Relaxed point defects in B2AsP (I-42d)

Each is one defect in a periodic cell, named by the atoms that it adds and removes. Nearby atoms may have rearranged, and its site needn't be the most stable one. Unless it was free, the lattice is the bulk crystal's, which may come from another functional.

One interstitial H atom (As20B40HP20, charge +1), loosely relaxed in r2SCAN:
81
Lattice="4.6594 0 9.3046 -9.3188 4.6594 0 -4.6594 -9.3188 0" pbc="T T T"
As -9.306 -4.669 0.003
P -6.98 -2.339 0.008
P -2.311 -2.332 0.002
As -9.298 -0.005 0.003
As -4.65 -0.012 0.005
P -6.975 2.324 0.004
B -5.951 -5.812 1.15
B -12.678 -3.504 1.125
B -10.566 -5.829 1.169
B -8.061 -3.502 1.169
B -3.386 -3.488 1.174
B -10.549 -1.163 1.164
B -5.906 -1.171 1.171
B -1.227 -1.174 1.167
B -8.049 1.159 1.169
B -3.401 1.158 1.168
As -4.503 -6.811 2.149
P -11.632 -4.657 2.338
P -6.989 -4.66 2.337
P -2.276 -4.631 2.322
As -9.303 -2.332 2.327
As -4.653 -2.337 2.33
P -6.976 -0.007 2.332
P -2.331 -0.033 2.312
As -9.29 2.328 2.331
As -4.654 2.32 2.33
H -4.842 -7.814 3.361
B -8.152 -5.749 3.492
B -3.439 -5.686 3.489
B -10.466 -3.586 3.493
B -5.817 -3.59 3.495
B -1.13 -3.574 3.5
B -8.142 -1.082 3.496
B -3.492 -1.093 3.503
B 1.171 -1.08 3.502
B -5.816 1.067 3.499
B -1.288 0.929 3.633
As -2.318 -7.001 4.647
P -4.65 -4.664 4.649
P -9.305 -4.668 4.656
As -6.977 -2.337 4.656
As -2.319 -2.349 4.661
P 0.007 -0.08 4.729
P -9.301 -0.007 4.656
P -4.651 -0.01 4.658
As -6.977 2.32 4.662
As -2.346 2.323 4.686
B -3.58 -8.164 5.827
B -5.72 -5.84 5.815
B -1.069 -5.833 5.818
B -8.23 -3.504 5.819
B -3.573 -3.509 5.819
B 1.088 -3.507 5.827
B -5.725 -1.177 5.821
B -3.588 1.147 5.84
B -5.723 3.486 5.822
B -1.087 -1.216 5.865
P -4.651 -7.002 6.984
As -6.971 -4.668 6.975
As -2.32 -4.674 6.981
P 0.019 -2.358 7.005
P -9.305 -2.339 6.976
P -4.638 -2.34 6.974
As -6.969 -0.006 6.981
As -2.321 -0.013 6.998
As 2.344 -0.011 6.982
P -4.651 2.322 6.99
B -1.152 -8.072 8.142
B -3.489 -5.925 8.144
B -5.797 -3.42 8.13
B -8.135 -1.265 8.136
B -3.478 3.397 8.145
B -1.167 -3.42 8.153
B -3.486 -1.266 8.151
B 1.178 -1.26 8.153
B -5.814 1.246 8.153
B -1.156 1.246 8.151
P -2.327 -7.007 9.295
As -9.302 -4.666 9.299
As 0.034 -4.658 9.299
P -6.942 -2.329 9.276

One interstitial H atom (As20B40HP20, charge -1), loosely relaxed in r2SCAN:
81
Lattice="4.6594 0 9.3046 -9.3188 4.6594 0 -4.6594 -9.3188 0" pbc="T T T"
P -6.976 -6.991 0.005
As -9.294 -4.652 0.015
As -4.657 -4.661 0.01
P -6.976 -2.33 0.018
P -2.322 -2.323 0.013
As -4.655 0.002 0.014
P -6.97 2.343 0.013
As -9.311 4.658 0.012
H -11.542 -0.132 0.165
B -10.86 -0.862 0.883
B -10.552 -5.815 1.172
B -5.902 -5.834 1.175
B -12.709 -3.506 1.168
B -8.034 -3.505 1.192
B -3.441 -3.451 1.198
B -1.253 -1.16 1.172
B -5.926 -1.144 1.182
B -8.045 1.179 1.178
B -3.396 1.165 1.17
As -4.636 -6.99 2.328
P -11.624 -4.655 2.333
P -6.965 -4.669 2.331
As -9.301 -2.323 2.312
As -4.681 -2.293 2.347
As 0.006 -2.327 2.336
P -6.989 0.01 2.345
P -2.319 0.003 2.335
As -4.645 2.328 2.335
P -2.37 -4.606 2.372
B -8.14 -5.737 3.495
B -3.494 -5.726 3.511
B -10.449 -3.584 3.492
B -5.824 -3.58 3.507
B -1.165 -3.578 3.516
B -8.142 -1.086 3.506
B -3.489 -1.061 3.507
B 1.18 -1.071 3.494
B -5.815 1.079 3.504
B -1.149 1.078 3.495
As -2.316 -6.992 4.64
P -9.305 -4.658 4.649
As -6.971 -6.991 4.658
P -4.655 -4.653 4.665
As -6.977 -2.321 4.667
As -2.318 -2.317 4.669
P -9.308 -0.004 4.655
P -4.646 0.008 4.669
P 0.018 0.004 4.655
As -6.98 2.33 4.664
B -3.571 -8.148 5.821
B -5.728 -5.822 5.823
B -1.084 -5.826 5.807
B -8.237 -3.494 5.818
B -3.578 -3.486 5.831
B 1.082 -3.498 5.827
B -5.721 -1.162 5.833
B -1.061 -1.158 5.825
B -3.569 1.172 5.828
B -5.719 3.502 5.815
P -4.645 -6.987 6.985
P -0.017 -6.996 6.958
As -6.975 -4.655 6.984
As -2.319 -4.656 6.983
P -4.645 -2.323 6.996
P 0.01 -2.332 6.991
As -6.976 -0.001 6.987
As -2.312 0.002 6.99
As 2.338 -0.004 6.982
P -4.641 2.349 6.976
B -1.165 -8.07 8.146
B -8.185 -1.281 8.114
B -5.791 1.287 8.127
B -3.483 -5.911 8.152
B -5.815 -3.412 8.154
B -1.163 -3.404 8.157
B -3.467 -1.253 8.158
B 1.171 -1.251 8.155
B -1.155 1.263 8.155
B -3.481 3.415 8.152
P -7.019 -2.36 9.268
As -4.603 0.04 9.283

Be in place of one B atom (As40B79BeP40, charge -1), relaxed in r2SCAN:
160
Lattice="9.3188 4.6594 -9.3046 4.6594 -9.3188 -9.3046 -4.6594 9.3188 -9.3046" pbc="T T T"
B 8.142 5.748 -24.412
As 7 2.331 -23.269
As 6.98 6.985 -23.251
B 5.75 1.171 -22.111
B 10.401 1.15 -22.084
B 8.25 3.497 -22.1
B 5.73 5.828 -22.091
P 4.677 2.33 -20.951
As 6.99 0.002 -20.934
As 11.651 -0.01 -20.924
P 9.321 2.327 -20.935
As 6.991 4.661 -20.936
P 4.658 6.99 -20.931
B 10.487 -1.263 -19.767
B 3.517 1.271 -19.794
B 8.156 1.255 -19.772
B 5.83 3.409 -19.775
B 3.494 5.918 -19.772
B 8.156 5.916 -19.772
B 5.825 8.068 -19.772
P 2.374 2.378 -18.663
P 11.654 -2.335 -18.605
As 4.653 0.005 -18.606
As 9.319 -0.002 -18.609
P 6.989 2.33 -18.609
As 4.672 4.674 -18.608
P 2.328 6.987 -18.605
P 6.994 6.995 -18.609
As 4.662 9.32 -18.604
B 3.422 3.514 -17.463
B 3.39 12.798 -17.46
B 10.575 -3.498 -17.447
B 3.423 -1.183 -17.43
B 8.066 -1.165 -17.447
Be 1.257 1.164 -17.446
B 5.912 1.167 -17.448
B 10.563 1.172 -17.444
B 8.062 3.498 -17.447
B 1.252 5.822 -17.447
B 5.922 5.834 -17.449
B 3.406 8.153 -17.446
B 5.916 10.485 -17.445
P 11.655 -4.659 -16.285
As 4.674 -2.344 -16.285
As 9.321 -2.332 -16.287
P 6.989 0.002 -16.287
P 11.637 0.01 -16.286
As 4.652 2.326 -16.286
As 9.314 2.335 -16.284
As -0.035 2.363 -16.256
P 2.325 4.655 -16.287
P 6.987 4.662 -16.285
As 4.659 6.989 -16.283
P 2.332 9.317 -16.282
As 4.665 11.654 -16.286
P 2.374 -0.05 -16.228
B 10.489 -5.733 -15.124
B 3.499 -3.589 -15.118
B 8.158 -3.584 -15.122
B 1.182 -1.1 -15.094
B 5.829 -1.074 -15.122
B 10.482 -1.078 -15.122
B 3.516 1.059 -15.099
B 8.153 1.076 -15.122
B 1.149 3.597 -15.109
B 5.82 3.58 -15.125
B 3.489 5.732 -15.126
B 8.155 5.734 -15.121
B 1.166 8.242 -15.119
B 5.825 8.242 -15.12
B 3.504 10.396 -15.126
P 4.662 -4.662 -13.956
P 9.322 -4.659 -13.957
As 6.99 -2.325 -13.963
P 0.004 0.002 -13.961
P 9.319 -0.004 -13.961
As 2.327 2.327 -13.966
As 6.988 2.328 -13.957
P 4.653 4.657 -13.963
As 2.329 6.988 -13.955
As 6.988 6.987 -13.957
P 0.003 9.32 -13.956
P 4.662 9.318 -13.955
As 2.329 -2.349 -13.938
P 4.674 -0.001 -13.942
P 0.001 4.67 -13.947
B 3.588 -5.831 -12.791
B 8.247 -5.822 -12.799
B 5.74 -3.486 -12.805
B 3.587 -1.169 -12.788
B 8.244 -1.165 -12.794
B 1.077 1.166 -12.796
B 5.745 1.16 -12.783
B 10.391 1.159 -12.801
B -1.077 3.497 -12.792
B 3.579 3.49 -12.798
B 8.242 3.492 -12.796
B 1.07 5.833 -12.785
B 5.726 5.818 -12.804
B -1.078 8.16 -12.791
B 3.584 8.153 -12.794
P 4.663 -6.993 -11.626
As 6.988 -4.643 -11.646
P 4.662 -2.332 -11.629
As 2.329 0.001 -11.631
As 6.995 -0.001 -11.623
P 0.002 2.33 -11.632
P 4.659 2.328 -11.632
P 9.321 2.32 -11.638
As -2.33 4.662 -11.63
As 2.329 4.66 -11.63
As 6.978 4.662 -11.64
P -0.001 6.997 -11.624
P 4.66 6.986 -11.633
As -2.331 9.321 -11.621
B 5.841 -5.891 -10.493
B 3.499 -3.41 -10.462
B 1.167 -1.255 -10.468
B 5.826 -1.257 -10.466
B 3.494 1.252 -10.467
B 8.156 1.25 -10.464
B 1.165 3.406 -10.468
B 5.822 3.402 -10.469
B -1.167 5.918 -10.463
B 3.495 5.913 -10.468
B 8.142 5.898 -10.481
B -3.508 8.052 -10.479
B 1.163 8.072 -10.462
As 4.662 -4.667 -9.302
P 2.328 -2.332 -9.303
As 0 0 -9.305
As 4.655 -0.005 -9.303
P 2.331 2.33 -9.304
P 6.979 2.317 -9.3
As 9.285 4.626 -9.33
As 0.004 4.662 -9.303
As 4.661 4.658 -9.304
P -2.331 6.994 -9.301
P 2.331 6.989 -9.304
B 3.389 -5.81 -8.128
B 3.404 -1.168 -8.142
B 1.255 1.164 -8.142
B 5.908 1.153 -8.144
B -1.25 3.499 -8.143
B 3.411 3.491 -8.141
B 1.267 5.816 -8.139
As 4.66 -2.331 -6.978
P 2.331 -0.001 -6.979
As 0 2.33 -6.979
As 4.663 2.326 -6.979
P -2.329 4.66 -6.978
P 2.337 4.654 -6.979
B 3.492 -3.581 -5.815
B 1.164 -1.075 -5.815
B 3.497 1.076 -5.816
B 1.168 3.581 -5.815
As 2.329 -2.329 -4.65
P 0.001 0.001 -4.651
As 2.33 2.328 -4.65
B 1.078 1.163 -3.487

One interstitial H atom (As10B20HP10, net moment 1 μB), relaxed in r2SCAN with the lattice free:
41
Lattice="7.016 -2.3518 -4.6313 2.2859 7.0273 -4.6966 2.3373 6.9879 4.663" pbc="T T T"
P 6.883 4.656 -7.096
As 9.27 7.005 -7.066
B 7.896 5.913 -6.074
B 5.79 3.57 -5.866
B 10.462 8.156 -5.811
H 8.56 5.178 -5.328
As 6.979 2.317 -4.693
P 4.62 4.631 -4.686
As 6.915 7.012 -4.695
P 9.301 9.27 -4.685
As 11.617 11.616 -4.683
B 5.73 1.146 -3.54
B 3.546 3.461 -3.516
B 5.716 5.787 -3.525
B 3.516 8.134 -3.539
B 8.227 8.102 -3.518
B 10.367 10.455 -3.518
B 8.258 3.366 -3.428
As 2.277 4.642 -2.366
P 4.624 6.958 -2.359
As 6.963 9.281 -2.361
P 4.648 2.288 -2.345
As 6.995 4.606 -2.345
P 9.316 6.932 -2.331
B 5.852 3.324 -1.178
B 1.123 3.386 -1.192
B 3.512 5.818 -1.196
B 8.156 5.85 -1.168
B 5.804 8.026 -1.192
B 5.779 12.702 -1.189
B 3.481 1.234 -1.146
P 2.294 2.297 -0.011
As 4.663 4.565 -0.039
P 6.979 6.942 -0.026
As 4.631 9.262 -0.014
P 2.583 6.697 0.243
B 5.87 5.768 1.11
B 3.405 3.426 1.162
B 3.447 8.104 1.214
P 2.323 4.56 2.365
As 4.686 6.935 2.364
